Relaxed structures from a DFT study of CN on S's site in free-standing monolayer 2H-WS2

They can include metastable forms and reference structures, such as a clean host or a free molecule. Learned potentials proposed many of the starting structures, and made any amorphous part.

A slab (CNS71W36, charge +2, net moment 1 μB), relaxed in r2SCAN+rVV10:
109
Lattice="19.0199 0 0 -9.5099 16.4717 0 0 0 19" pbc="T T F"
S 3.207 1.801 7.788
S 6.359 1.821 7.8
S 9.518 1.828 7.806
S 12.684 1.83 7.821
S 1.579 4.62 7.788
S 4.769 4.583 7.788
S 7.943 4.58 7.797
S 11.112 4.581 7.819
S 14.283 4.579 7.85
S -0.014 7.312 7.842
S 3.173 7.34 7.8
S 6.353 7.332 7.797
S 9.527 7.329 7.816
S 12.692 7.322 7.841
S -1.596 10.054 7.844
S 1.575 10.062 7.82
S 4.758 10.073 7.806
S 7.939 10.076 7.819
S 11.103 10.074 7.841
S -3.185 12.805 7.843
S -0.012 12.803 7.826
S 3.166 12.809 7.815
S 6.342 12.813 7.821
S 9.523 12.823 7.85
S -4.768 15.547 7.842
S -1.591 15.548 7.82
S 1.582 15.552 7.815
S 4.757 15.557 7.824
S -0.018 1.819 7.886
S 15.861 1.837 7.864
S -1.587 4.529 7.892
S -3.167 7.3 7.861
S -4.759 10.063 7.852
S -6.356 12.822 7.86
S -7.966 15.577 7.892
S 7.938 15.562 7.864
W 1.681 2.799 9.345
W 3.169 0.009 9.407
W 6.342 0.002 9.38
W 9.508 0.001 9.373
W 7.934 2.749 9.361
W 11.094 2.745 9.375
W 14.246 2.744 9.403
W 4.781 2.751 9.354
W -3.163 5.476 9.436
W 0.009 5.485 9.407
W 3.188 5.509 9.354
W 6.354 5.496 9.352
W 9.518 5.495 9.371
W 12.682 5.49 9.399
W -4.753 8.231 9.413
W -1.587 8.229 9.412
W 1.59 8.233 9.381
W 4.765 8.241 9.361
W 7.931 8.239 9.37
W 11.1 8.236 9.394
W -3.173 10.977 9.408
W -0.003 10.977 9.39
W 3.168 10.977 9.373
W 6.341 10.977 9.375
W 9.513 10.983 9.398
W 12.676 10.984 9.413
W -4.76 13.728 9.411
W -1.592 13.725 9.39
W 1.58 13.721 9.377
W 4.749 13.721 9.38
W 7.914 13.709 9.403
W 11.087 13.737 9.435
W 3.162 16.467 9.38
W 6.323 16.46 9.409
W 18.976 -0.001 9.475
W 17.412 2.706 9.475
C 0.382 2.051 10.635
S 6.355 1.842 10.928
S 9.506 1.833 10.931
S 12.654 1.821 10.948
S 3.227 1.852 10.94
S 1.633 4.612 10.94
S 4.776 4.586 10.913
S 7.928 4.579 10.922
S 11.086 4.572 10.942
S 3.19 7.326 10.928
S 6.346 7.319 10.922
S 9.506 7.318 10.939
S 1.591 10.062 10.942
S 4.756 10.06 10.931
S 7.919 10.059 10.942
S 0 12.811 10.945
S 3.164 12.803 10.937
S 6.32 12.791 10.948
S -1.584 15.562 10.941
S 1.576 15.553 10.937
S 15.769 1.812 10.98
S -1.565 4.561 11.001
S 14.25 4.568 10.976
S -3.168 7.318 10.981
S 0.015 7.321 10.96
S 12.674 7.317 10.964
S -4.757 10.064 10.972
S -1.58 10.066 10.964
S 11.089 10.061 10.963
S -6.34 12.813 10.981
S -3.167 12.814 10.964
S 9.497 12.801 10.976
S 4.73 15.541 10.953
S 7.871 15.494 10.981
S -7.926 15.58 11.001
S -4.746 15.568 10.96
N -0.533 1.523 11.212

A slab (CNS71W36, charge +1), relaxed in r2SCAN+rVV10:
109
Lattice="19.0199 0 0 -9.5099 16.4717 0 0 0 19" pbc="T T F"
S 3.208 1.8 7.787
S 6.36 1.821 7.797
S 9.518 1.826 7.801
S 12.682 1.829 7.817
S 1.579 4.621 7.786
S 4.771 4.583 7.785
S 7.943 4.58 7.793
S 11.11 4.581 7.814
S 14.281 4.58 7.846
S -0.015 7.315 7.838
S 3.173 7.341 7.797
S 6.354 7.333 7.794
S 9.526 7.329 7.812
S 12.691 7.323 7.836
S -4.758 10.063 7.847
S -1.597 10.056 7.838
S 1.575 10.065 7.814
S 4.757 10.074 7.802
S 7.939 10.075 7.815
S 11.103 10.073 7.836
S -3.183 12.805 7.838
S -0.011 12.804 7.819
S 3.164 12.809 7.809
S 6.341 12.812 7.817
S 9.523 12.821 7.847
S -4.766 15.545 7.838
S -1.59 15.547 7.814
S 1.581 15.551 7.809
S 4.755 15.556 7.82
S -0.019 1.818 7.881
S 15.86 1.837 7.862
S -1.588 4.53 7.89
S -3.168 7.302 7.856
S -6.355 12.821 7.857
S -7.965 15.575 7.89
S 7.937 15.561 7.862
W 1.679 2.798 9.342
W 3.172 0.008 9.404
W 6.344 0.002 9.378
W 4.782 2.75 9.352
W 7.936 2.749 9.359
W 11.092 2.745 9.373
W 14.243 2.743 9.401
W 0.008 5.487 9.404
W 3.188 5.51 9.352
W 6.354 5.497 9.351
W 9.517 5.494 9.369
W 12.682 5.491 9.396
W 15.855 5.478 9.433
W -4.754 8.232 9.41
W -1.587 8.231 9.409
W 1.589 8.237 9.378
W 4.764 8.242 9.359
W 7.932 8.239 9.369
W 11.099 8.237 9.392
W -6.342 10.982 9.411
W -3.173 10.978 9.406
W -0.003 10.977 9.387
W 3.168 10.978 9.371
W 6.34 10.977 9.373
W 9.512 10.981 9.397
W -4.759 13.726 9.409
W -1.589 13.724 9.387
W 1.579 13.722 9.375
W 4.746 13.72 9.378
W 7.913 13.708 9.401
W 11.087 13.736 9.433
W -0.003 16.47 9.371
W 3.161 16.466 9.378
W 6.321 16.46 9.407
W 18.975 -0.001 9.473
W 17.412 2.705 9.472
C 0.38 2.05 10.63
S 6.357 1.842 10.927
S 9.506 1.831 10.931
S 12.651 1.82 10.947
S 3.227 1.852 10.937
S 1.633 4.612 10.937
S 4.776 4.587 10.912
S 7.928 4.579 10.922
S 11.086 4.572 10.943
S 3.189 7.328 10.927
S 6.345 7.32 10.922
S 9.506 7.317 10.94
S 1.591 10.064 10.942
S 4.755 10.061 10.931
S 7.918 10.058 10.943
S 0.001 12.811 10.946
S 3.162 12.803 10.937
S 6.318 12.79 10.947
S -1.583 15.561 10.942
S 1.575 15.552 10.937
S 15.767 1.812 10.978
S -1.566 4.562 10.998
S 14.248 4.568 10.975
S -3.169 7.32 10.98
S 0.014 7.324 10.959
S 12.673 7.317 10.964
S -4.756 10.065 10.972
S -1.58 10.068 10.964
S 11.09 10.06 10.964
S -6.339 12.811 10.98
S -3.165 12.813 10.964
S 9.496 12.799 10.975
S 4.728 15.54 10.953
S 7.869 15.493 10.978
S -7.926 15.578 10.999
S -4.744 15.566 10.959
N -0.532 1.523 11.215

A slab (CNS71W36, net moment 1 μB), relaxed in r2SCAN+rVV10:
109
Lattice="19.0199 0 0 -9.5099 16.4717 0 0 0 19" pbc="T T F"
S -0.021 1.842 7.595
S 3.184 1.825 7.594
S 6.346 1.83 7.624
S 9.513 1.83 7.635
S 12.684 1.83 7.643
S 1.579 4.586 7.616
S 4.754 4.579 7.628
S 7.926 4.577 7.634
S 11.097 4.576 7.64
S 14.27 4.572 7.647
S -3.168 7.317 7.643
S -0.001 7.317 7.641
S 3.17 7.32 7.637
S 6.339 7.322 7.637
S 9.51 7.321 7.638
S 12.681 7.318 7.64
S -4.754 10.063 7.635
S -1.582 10.063 7.638
S 1.588 10.064 7.638
S 4.756 10.065 7.64
S 7.924 10.066 7.637
S 11.094 10.064 7.634
S -6.338 12.806 7.624
S -3.165 12.807 7.63
S 0.005 12.809 7.635
S 3.173 12.81 7.638
S 6.341 12.812 7.637
S 9.507 12.811 7.628
S -7.914 15.547 7.594
S -4.746 15.551 7.616
S -1.579 15.554 7.63
S 1.589 15.556 7.637
S 4.758 15.559 7.641
S 7.913 15.557 7.616
S 15.87 1.847 7.668
S -1.59 4.55 7.668
W 0.009 0.003 9.142
W 1.587 2.736 9.142
W 3.169 0.001 9.164
W 6.341 -0.001 9.186
W 9.511 -0.001 9.197
W 15.857 -0.001 9.205
W 4.752 2.741 9.18
W 7.923 2.744 9.194
W 11.094 2.745 9.202
W 14.261 2.744 9.212
W -3.171 5.494 9.212
W 0.004 5.484 9.205
W 3.163 5.482 9.192
W 6.338 5.489 9.195
W 9.509 5.49 9.2
W 12.681 5.49 9.206
W -4.756 8.237 9.202
W -1.583 8.236 9.203
W 1.587 8.233 9.201
W 4.754 8.233 9.201
W 7.924 8.236 9.2
W 11.094 8.237 9.2
W -6.34 10.983 9.194
W -3.169 10.981 9.197
W 0.002 10.98 9.2
W 3.172 10.98 9.201
W 6.342 10.983 9.201
W 9.51 10.984 9.195
W -7.923 13.731 9.18
W -4.754 13.726 9.186
W -1.583 13.725 9.194
W 1.587 13.725 9.2
W 4.758 13.726 9.201
W 7.929 13.737 9.193
W 3.171 16.47 9.203
W -1.564 2.733 9.258
C 0.126 1.758 10.418
S 3.148 1.826 10.73
S 6.331 1.827 10.75
S 1.577 4.536 10.749
S -7.932 15.577 10.73
S -4.764 15.562 10.74
S 7.955 15.583 10.749
S 9.505 1.829 10.76
S 12.672 1.826 10.768
S 15.826 1.815 10.774
S -1.584 4.603 10.774
S 4.75 4.565 10.751
S 7.921 4.573 10.759
S 11.092 4.575 10.765
S 14.263 4.577 10.775
S -3.171 7.329 10.768
S 0.005 7.319 10.765
S 3.169 7.309 10.761
S 6.339 7.317 10.762
S 9.509 7.321 10.763
S 12.678 7.323 10.765
S -4.756 10.071 10.76
S -1.584 10.068 10.763
S 1.587 10.064 10.763
S 4.757 10.065 10.764
S 7.928 10.069 10.762
S 11.095 10.071 10.759
S -6.342 12.82 10.75
S -3.172 12.815 10.755
S 0 12.811 10.76
S 3.172 12.811 10.763
S 6.349 12.818 10.761
S 9.516 12.821 10.751
S -1.589 15.557 10.755
S 1.583 15.555 10.763
S 4.759 15.554 10.765
N -0.51 2.124 11.406

A slab (CNS71W36, charge -1, net moment 2 μB), relaxed in r2SCAN+rVV10:
109
Lattice="19.0199 0 0 -9.5099 16.4717 0 0 0 19" pbc="T T F"
S 0.001 1.83 7.433
S 3.18 1.826 7.491
S 6.343 1.829 7.526
S 9.511 1.829 7.535
S 12.679 1.829 7.526
S 15.841 1.826 7.491
S -1.585 4.585 7.491
S 1.587 4.585 7.491
S 4.756 4.575 7.522
S 7.926 4.574 7.534
S 11.095 4.574 7.534
S 14.266 4.575 7.522
S -3.169 7.322 7.526
S 0.001 7.326 7.519
S 3.171 7.322 7.526
S 6.34 7.321 7.535
S 9.511 7.32 7.538
S 12.681 7.321 7.534
S -4.754 10.066 7.535
S -1.584 10.068 7.532
S 1.586 10.068 7.533
S 4.755 10.066 7.535
S 7.925 10.066 7.535
S 11.097 10.066 7.535
S -6.337 12.81 7.526
S -3.167 12.81 7.533
S 0.001 12.811 7.535
S 3.169 12.81 7.533
S 6.339 12.81 7.526
S 9.511 12.811 7.522
S -7.916 15.55 7.491
S 7.918 15.55 7.491
S -4.749 15.553 7.519
S -1.582 15.555 7.533
S 1.584 15.555 7.533
S 4.751 15.553 7.519
W 0.001 0.027 9.025
W -1.561 2.731 9.024
W 1.562 2.731 9.024
W 3.162 0.005 9.064
W 6.338 -0.001 9.089
W 9.511 -0.001 9.096
W 12.684 -0.001 9.089
W 15.86 0.005 9.064
W 4.744 2.74 9.076
W 7.922 2.743 9.095
W 11.1 2.743 9.095
W 14.278 2.74 9.076
W -3.159 5.482 9.076
W 0.001 5.48 9.064
W 3.161 5.482 9.076
W 6.336 5.487 9.092
W 9.511 5.489 9.098
W 12.685 5.487 9.092
W -4.75 8.233 9.095
W -1.583 8.233 9.089
W 1.584 8.233 9.089
W 4.752 8.233 9.095
W 7.925 8.236 9.098
W 11.097 8.236 9.098
W -6.339 10.985 9.095
W -3.168 10.981 9.096
W 0.001 10.98 9.096
W 3.17 10.981 9.096
W 6.341 10.985 9.095
W 9.511 10.986 9.092
W -7.926 13.739 9.076
W -4.756 13.729 9.089
W -1.585 13.726 9.096
W 1.586 13.726 9.096
W 4.757 13.729 9.089
W 7.928 13.739 9.076
C 0.001 1.83 10.316
S 3.123 1.833 10.622
S 6.324 1.83 10.65
S 12.698 1.83 10.65
S 15.898 1.833 10.622
S -1.564 4.532 10.622
S 1.565 4.532 10.622
S 4.74 4.566 10.643
S 14.281 4.566 10.643
S -3.161 7.306 10.65
S 0.001 7.3 10.642
S 3.162 7.305 10.65
S -6.348 12.825 10.65
S 6.349 12.825 10.65
S 9.511 12.829 10.643
S -7.951 15.595 10.622
S -4.771 15.566 10.642
S 4.773 15.566 10.642
S 7.952 15.595 10.622
S 9.511 1.83 10.657
S 7.92 4.573 10.657
S 11.101 4.573 10.657
S 6.336 7.317 10.657
S 9.511 7.32 10.66
S 12.686 7.317 10.657
S -4.754 10.065 10.657
S -1.583 10.06 10.657
S 1.585 10.06 10.657
S 4.756 10.065 10.657
S 7.926 10.071 10.657
S 11.095 10.071 10.657
S -3.174 12.814 10.657
S 0.001 12.811 10.659
S 3.175 12.814 10.657
S -1.589 15.558 10.657
S 1.591 15.558 10.657
N 0 1.831 11.567

A slab (CNS71W36, charge -1), relaxed in r2SCAN+rVV10:
109
Lattice="19.0199 0 0 -9.5099 16.4717 0 0 0 19" pbc="T T F"
S -0.021 1.842 7.546
S 3.187 1.825 7.557
S 6.347 1.828 7.595
S 9.514 1.829 7.612
S 12.683 1.827 7.614
S 15.869 1.843 7.626
S -1.587 4.552 7.627
S 1.582 4.598 7.566
S 4.754 4.579 7.597
S 7.927 4.575 7.609
S 11.1 4.573 7.615
S 14.278 4.568 7.622
S -3.166 7.319 7.614
S -0.003 7.32 7.612
S 3.169 7.323 7.608
S 6.339 7.322 7.61
S 9.511 7.32 7.613
S 12.684 7.317 7.615
S -4.752 10.063 7.613
S -1.583 10.065 7.614
S 1.586 10.066 7.614
S 4.755 10.066 7.615
S 7.923 10.065 7.61
S 11.096 10.064 7.609
S -6.335 12.806 7.595
S -3.164 12.807 7.606
S 0.003 12.809 7.613
S 3.17 12.81 7.613
S 6.338 12.81 7.608
S 9.507 12.81 7.597
S -7.913 15.544 7.558
S 7.904 15.547 7.566
S -4.751 15.554 7.592
S -1.579 15.553 7.606
S 1.586 15.554 7.613
S 4.754 15.558 7.611
W 3.155 0.008 9.13
W 19.001 0.003 9.086
W 4.75 2.739 9.144
W 1.574 2.76 9.087
W -7.922 13.733 9.144
W 6.34 -0.001 9.16
W 12.679 -0.001 9.176
W -1.552 2.725 9.213
W 7.921 2.742 9.168
W 11.097 2.742 9.176
W 14.267 2.73 9.179
W -3.156 5.497 9.18
W 0.012 5.477 9.167
W 3.157 5.481 9.159
W 6.337 5.489 9.167
W 9.511 5.488 9.174
W 12.685 5.487 9.178
W -4.751 8.235 9.177
W -1.584 8.236 9.177
W 1.585 8.233 9.173
W 4.753 8.232 9.174
W 7.924 8.236 9.174
W 11.097 8.236 9.174
W -6.339 10.985 9.169
W -3.168 10.982 9.174
W 0.001 10.98 9.177
W 3.17 10.981 9.177
W 6.342 10.984 9.174
W 9.51 10.984 9.167
W -4.754 13.726 9.16
W -1.585 13.726 9.172
W 1.586 13.725 9.176
W 4.757 13.727 9.172
W 7.927 13.742 9.159
W 0 16.469 9.174
W 6.358 16.468 9.166
C 0.088 1.783 10.415
S 3.129 1.842 10.688
S 6.325 1.827 10.722
S 9.505 1.829 10.735
S 12.679 1.824 10.743
S 15.849 1.814 10.741
S 1.57 4.527 10.719
S -1.572 4.583 10.741
S 4.745 4.561 10.717
S 7.919 4.572 10.731
S 11.096 4.573 10.738
S 14.275 4.569 10.739
S -3.165 7.325 10.744
S 0.006 7.308 10.733
S 3.165 7.305 10.732
S 6.338 7.316 10.734
S 9.51 7.32 10.736
S 12.682 7.32 10.738
S -4.757 10.071 10.735
S -1.584 10.067 10.74
S 1.586 10.062 10.738
S 4.757 10.065 10.736
S 7.928 10.07 10.734
S 11.095 10.072 10.732
S -6.345 12.826 10.723
S -3.175 12.817 10.733
S -0.001 12.812 10.737
S 3.174 12.812 10.738
S 6.351 12.823 10.732
S 9.517 12.827 10.717
S -7.957 15.587 10.687
S -4.777 15.569 10.708
S -1.592 15.558 10.733
S 1.584 15.555 10.739
S 4.768 15.557 10.732
S 7.959 15.593 10.719
N -0.481 2.11 11.454

A slab (CNS71W36, charge -1, net moment 2 μB), relaxed in HSE06:
109
Lattice="18.9535 0 0 -9.4768 16.4142 0 0 0 19" pbc="T T F"
S 0.001 1.823 7.436
S 3.169 1.819 7.492
S 6.319 1.823 7.525
S 9.477 1.823 7.532
S 12.634 1.823 7.523
S 15.786 1.819 7.491
S -1.58 4.57 7.491
S 1.58 4.569 7.491
S 4.739 4.559 7.52
S 7.898 4.559 7.532
S 11.056 4.559 7.531
S 14.215 4.56 7.519
S -3.159 7.297 7.524
S 0 7.301 7.517
S 3.159 7.297 7.524
S 6.318 7.295 7.532
S 9.477 7.295 7.535
S 12.636 7.296 7.531
S -4.738 10.031 7.532
S -1.579 10.033 7.53
S 1.58 10.033 7.529
S 4.738 10.031 7.532
S 7.897 10.031 7.532
S 11.057 10.031 7.532
S -6.316 12.766 7.525
S -3.157 12.765 7.53
S 0 12.766 7.532
S 3.157 12.765 7.529
S 6.317 12.765 7.524
S 9.477 12.766 7.52
S -7.888 15.497 7.492
S -4.733 15.499 7.518
S -1.578 15.501 7.53
S 1.578 15.501 7.529
S 4.734 15.499 7.516
S 7.889 15.496 7.491
W 0 0.026 9.022
W -1.557 2.723 9.021
W 1.557 2.722 9.022
W 3.152 0.004 9.06
W 6.315 0 9.082
W 9.477 -0.001 9.089
W 12.639 0 9.081
W 15.802 0.004 9.058
W 4.727 2.732 9.071
W 7.894 2.734 9.088
W 11.06 2.734 9.087
W 14.227 2.732 9.069
W -3.15 5.463 9.069
W 0 5.463 9.059
W 3.15 5.463 9.07
W 6.314 5.469 9.086
W 9.477 5.47 9.09
W 12.64 5.469 9.085
W -4.735 8.205 9.087
W -1.578 8.204 9.081
W 1.578 8.204 9.082
W 4.735 8.205 9.088
W 7.896 8.207 9.091
W 11.058 8.207 9.091
W -6.318 10.946 9.088
W -3.158 10.943 9.089
W 0 10.942 9.088
W 3.159 10.943 9.088
W 6.318 10.946 9.087
W 9.477 10.947 9.086
W -7.899 13.69 9.071
W -4.739 13.681 9.083
W -1.58 13.679 9.089
W 1.58 13.678 9.088
W 4.74 13.681 9.081
W 7.9 13.69 9.07
C 0 1.824 10.314
S 3.115 1.827 10.613
S 6.302 1.824 10.639
S 9.477 1.823 10.645
S 12.652 1.824 10.637
S 15.839 1.827 10.612
S -1.56 4.519 10.612
S 1.56 4.519 10.613
S 4.724 4.551 10.633
S 7.893 4.557 10.645
S 11.062 4.557 10.645
S 14.23 4.551 10.632
S -3.151 7.281 10.638
S 0 7.277 10.631
S 3.151 7.281 10.638
S 6.314 7.292 10.645
S 9.477 7.295 10.648
S 12.64 7.291 10.645
S -4.738 10.03 10.646
S -1.578 10.025 10.644
S 1.579 10.026 10.644
S 4.739 10.031 10.645
S 7.898 10.036 10.645
S 11.056 10.036 10.646
S -6.326 12.78 10.639
S -3.162 12.769 10.645
S 0.001 12.766 10.646
S 3.163 12.769 10.644
S 6.326 12.78 10.638
S 9.477 12.783 10.633
S -7.922 15.539 10.613
S -4.754 15.511 10.632
S -1.583 15.504 10.645
S 1.585 15.504 10.644
S 4.754 15.511 10.63
S 7.922 15.539 10.612
N -0.001 1.825 11.564

A slab (CNS71W36, charge -1), relaxed in HSE06:
109
Lattice="18.9535 0 0 -9.4768 16.4142 0 0 0 19" pbc="T T F"
S 0.001 1.822 7.434
S 3.167 1.822 7.484
S 6.319 1.823 7.515
S 9.477 1.823 7.522
S 12.635 1.823 7.515
S 15.788 1.823 7.484
S -1.581 4.566 7.483
S 1.58 4.567 7.482
S 4.738 4.559 7.51
S 7.897 4.559 7.522
S 11.056 4.559 7.521
S 14.215 4.56 7.51
S -3.158 7.296 7.513
S 0 7.299 7.507
S 3.159 7.296 7.513
S 6.317 7.295 7.521
S 9.477 7.295 7.524
S 12.636 7.296 7.521
S -4.737 10.031 7.521
S -1.579 10.032 7.519
S 1.579 10.033 7.518
S 4.738 10.031 7.521
S 7.897 10.031 7.52
S 11.057 10.031 7.52
S -6.315 12.765 7.513
S -3.157 12.766 7.519
S 0 12.767 7.521
S 3.157 12.766 7.519
S 6.316 12.765 7.512
S 9.477 12.767 7.509
S -7.888 15.496 7.48
S -4.734 15.501 7.508
S -1.578 15.501 7.52
S 1.578 15.502 7.519
S 4.735 15.501 7.508
S 7.888 15.497 7.48
W 0.002 0.019 9.01
W 15.802 0.007 9.049
W -1.558 2.722 9.018
W 1.56 2.722 9.016
W -0.001 5.461 9.049
W 3.151 0.006 9.05
W 6.315 0 9.072
W 9.477 -0.001 9.079
W 12.639 0 9.072
W 4.728 2.732 9.062
W 7.894 2.734 9.078
W 11.06 2.734 9.078
W 14.227 2.733 9.062
W -3.15 5.463 9.061
W 3.15 5.464 9.06
W 6.314 5.469 9.075
W 9.477 5.47 9.08
W 12.639 5.469 9.075
W -4.735 8.205 9.077
W -1.578 8.204 9.071
W 1.578 8.204 9.071
W 4.735 8.205 9.076
W 7.896 8.208 9.079
W 11.057 8.208 9.079
W -6.318 10.946 9.076
W -3.158 10.943 9.078
W 0 10.942 9.078
W 3.158 10.943 9.077
W 6.318 10.946 9.076
W 9.477 10.947 9.074
W -7.898 13.689 9.059
W -4.739 13.681 9.071
W -1.58 13.679 9.078
W 1.58 13.679 9.078
W 4.74 13.681 9.07
W 7.898 13.689 9.059
C -0.009 1.849 10.334
S 3.118 1.826 10.607
S 6.303 1.824 10.629
S 9.477 1.824 10.635
S 12.651 1.824 10.629
S 15.837 1.828 10.607
S -1.562 4.521 10.605
S 1.562 4.521 10.604
S 4.724 4.552 10.623
S 7.892 4.558 10.635
S 11.061 4.558 10.635
S 14.229 4.552 10.623
S -3.151 7.282 10.628
S 0 7.276 10.62
S 3.151 7.282 10.627
S 6.314 7.293 10.634
S 9.477 7.296 10.637
S 12.64 7.293 10.634
S -4.738 10.031 10.634
S -1.579 10.025 10.634
S 1.579 10.026 10.633
S 4.739 10.031 10.634
S 7.898 10.037 10.634
S 11.055 10.037 10.634
S -6.325 12.779 10.627
S -3.163 12.769 10.634
S 0 12.766 10.636
S 3.163 12.769 10.633
S 6.326 12.779 10.627
S 9.477 12.783 10.621
S -7.921 15.537 10.603
S -4.754 15.511 10.621
S -1.584 15.504 10.634
S 1.584 15.504 10.634
S 4.755 15.511 10.62
S 7.922 15.537 10.601
N 0.014 1.798 11.566

A slab (CNS71W36, charge -2, net moment 1 μB), relaxed in r2SCAN+rVV10:
109
Lattice="19.0199 0 0 -9.5099 16.4717 0 0 0 19" pbc="T T F"
S 0 1.831 7.429
S 3.178 1.827 7.487
S 6.339 1.828 7.522
S 9.509 1.83 7.534
S 12.679 1.828 7.522
S 15.841 1.827 7.487
S -1.587 4.58 7.491
S 1.586 4.58 7.491
S 4.753 4.573 7.52
S 7.925 4.574 7.532
S 11.093 4.574 7.532
S 14.266 4.572 7.52
S -3.17 7.32 7.521
S -0.001 7.322 7.519
S 3.169 7.32 7.521
S 6.337 7.321 7.532
S 9.509 7.319 7.533
S 12.681 7.321 7.532
S -4.755 10.063 7.533
S -1.585 10.066 7.53
S 1.583 10.066 7.53
S 4.754 10.063 7.533
S 7.923 10.065 7.533
S 11.095 10.065 7.533
S -6.34 12.81 7.521
S -3.17 12.81 7.53
S -0.001 12.809 7.531
S 3.169 12.81 7.53
S 6.338 12.81 7.521
S 9.509 12.812 7.52
S -7.92 15.553 7.492
S -4.753 15.552 7.518
S -1.585 15.555 7.531
S 1.583 15.555 7.531
S 4.751 15.552 7.518
S 7.918 15.552 7.491
W -0.002 0.037 9.025
W -1.561 2.723 9.023
W 1.56 2.722 9.023
W 3.16 0.01 9.061
W 6.334 0.002 9.084
W 9.509 -0.001 9.091
W 12.684 0.002 9.084
W 15.859 0.009 9.06
W 4.743 2.737 9.073
W 7.916 2.742 9.09
W 11.103 2.742 9.09
W 14.276 2.736 9.072
W -3.161 5.485 9.072
W -0.001 5.475 9.061
W 3.159 5.485 9.072
W 6.335 5.488 9.087
W 9.509 5.49 9.092
W 12.684 5.488 9.087
W -4.748 8.229 9.09
W -1.589 8.229 9.084
W 1.587 8.229 9.084
W 4.747 8.229 9.09
W 7.924 8.232 9.093
W 11.094 8.232 9.092
W -6.339 10.988 9.09
W -3.17 10.98 9.091
W -0.001 10.981 9.091
W 3.168 10.98 9.091
W 6.337 10.989 9.09
W 9.509 10.987 9.087
W -7.924 13.738 9.072
W -4.761 13.725 9.084
W -1.585 13.723 9.091
W 1.583 13.723 9.091
W 4.76 13.725 9.084
W 7.923 13.738 9.071
C -0.002 1.824 10.32
S 3.124 1.834 10.622
S 6.322 1.829 10.645
S 9.509 1.83 10.648
S 12.697 1.829 10.644
S 15.895 1.833 10.621
S -1.566 4.529 10.617
S 1.564 4.528 10.617
S 4.738 4.565 10.636
S 7.919 4.573 10.65
S 11.099 4.573 10.649
S 14.28 4.564 10.636
S -3.163 7.304 10.646
S -0.001 7.298 10.634
S 3.161 7.304 10.646
S 6.334 7.317 10.65
S 12.685 7.316 10.649
S -4.756 10.063 10.649
S -1.584 10.059 10.649
S 1.582 10.059 10.649
S 4.754 10.063 10.649
S 7.925 10.071 10.648
S 11.093 10.07 10.648
S -6.35 12.825 10.645
S -3.176 12.814 10.649
S 3.175 12.814 10.649
S 6.348 12.825 10.645
S 9.509 12.829 10.636
S -7.954 15.597 10.616
S -4.774 15.564 10.634
S -1.591 15.558 10.648
S 1.589 15.558 10.648
S 4.772 15.564 10.634
S 7.952 15.596 10.617
S 9.509 7.319 10.653
S -0.001 12.809 10.652
N 0.001 1.831 11.571

A slab (CNS71W36, charge -2, net moment 1 μB), relaxed in HSE06:
109
Lattice="18.9535 0 0 -9.4768 16.4142 0 0 0 19" pbc="T T F"
S 0 1.824 7.435
S 3.167 1.82 7.49
S 6.318 1.823 7.524
S 9.479 1.823 7.533
S 12.636 1.823 7.523
S 15.788 1.82 7.49
S -1.579 4.567 7.49
S 1.579 4.566 7.493
S 4.739 4.558 7.52
S 7.898 4.559 7.532
S 11.056 4.558 7.531
S 14.217 4.558 7.521
S -3.159 7.295 7.523
S 0.002 7.298 7.518
S 3.16 7.295 7.522
S 6.317 7.295 7.532
S 9.478 7.294 7.534
S 12.637 7.296 7.532
S -4.737 10.029 7.533
S -1.579 10.032 7.53
S 1.579 10.031 7.53
S 4.739 10.03 7.533
S 7.897 10.032 7.533
S 11.057 10.03 7.532
S -6.317 12.767 7.524
S -3.158 12.765 7.53
S 0.001 12.765 7.532
S 3.159 12.766 7.53
S 6.318 12.766 7.523
S 9.478 12.766 7.519
S -7.89 15.498 7.491
S -4.734 15.499 7.517
S -1.577 15.502 7.53
S 1.578 15.501 7.53
S 4.736 15.499 7.518
S 7.891 15.499 7.493
W 0.002 0.031 9.021
W -1.554 2.721 9.021
W 1.554 2.718 9.021
W 3.151 0.005 9.056
W 6.314 0 9.079
W 9.478 0 9.086
W 12.641 0.001 9.079
W 15.803 0.008 9.057
W 4.726 2.731 9.067
W 7.893 2.733 9.085
W 11.063 2.734 9.085
W 14.229 2.729 9.068
W -3.146 5.463 9.067
W -0.002 5.46 9.057
W 3.15 5.463 9.067
W 6.313 5.468 9.082
W 9.478 5.47 9.088
W 12.64 5.469 9.082
W -4.734 8.202 9.085
W -1.579 8.202 9.079
W 1.582 8.202 9.079
W 4.734 8.203 9.085
W 7.898 8.207 9.088
W 11.058 8.206 9.088
W -6.317 10.947 9.085
W -3.158 10.942 9.086
W 0 10.941 9.086
W 3.159 10.942 9.086
W 6.318 10.948 9.085
W 9.478 10.949 9.082
W -7.9 13.691 9.067
W -4.741 13.682 9.079
W -1.579 13.678 9.086
W 1.581 13.679 9.086
W 4.744 13.679 9.079
W 7.9 13.69 9.067
C 0.001 1.823 10.314
S 3.115 1.827 10.609
S 6.301 1.824 10.632
S 9.479 1.824 10.639
S 12.653 1.825 10.633
S 15.84 1.827 10.61
S -1.56 4.518 10.61
S 1.559 4.517 10.607
S 4.724 4.55 10.627
S 14.232 4.549 10.626
S 7.893 4.558 10.639
S 11.061 4.557 10.64
S -3.151 7.279 10.633
S 0.002 7.275 10.625
S 3.152 7.28 10.634
S 6.313 7.291 10.639
S 9.478 7.294 10.642
S 12.641 7.292 10.639
S -4.738 10.029 10.639
S -1.578 10.025 10.639
S 1.579 10.024 10.638
S 4.74 10.029 10.639
S 7.899 10.037 10.639
S 11.055 10.036 10.639
S -6.326 12.781 10.632
S -3.164 12.769 10.638
S 0.001 12.765 10.641
S 3.165 12.771 10.638
S 6.328 12.78 10.634
S 9.478 12.784 10.627
S -7.923 15.539 10.608
S -4.754 15.511 10.626
S -1.584 15.505 10.638
S 1.585 15.504 10.639
S 4.757 15.511 10.625
S 7.924 15.541 10.607
N -0.002 1.826 11.565
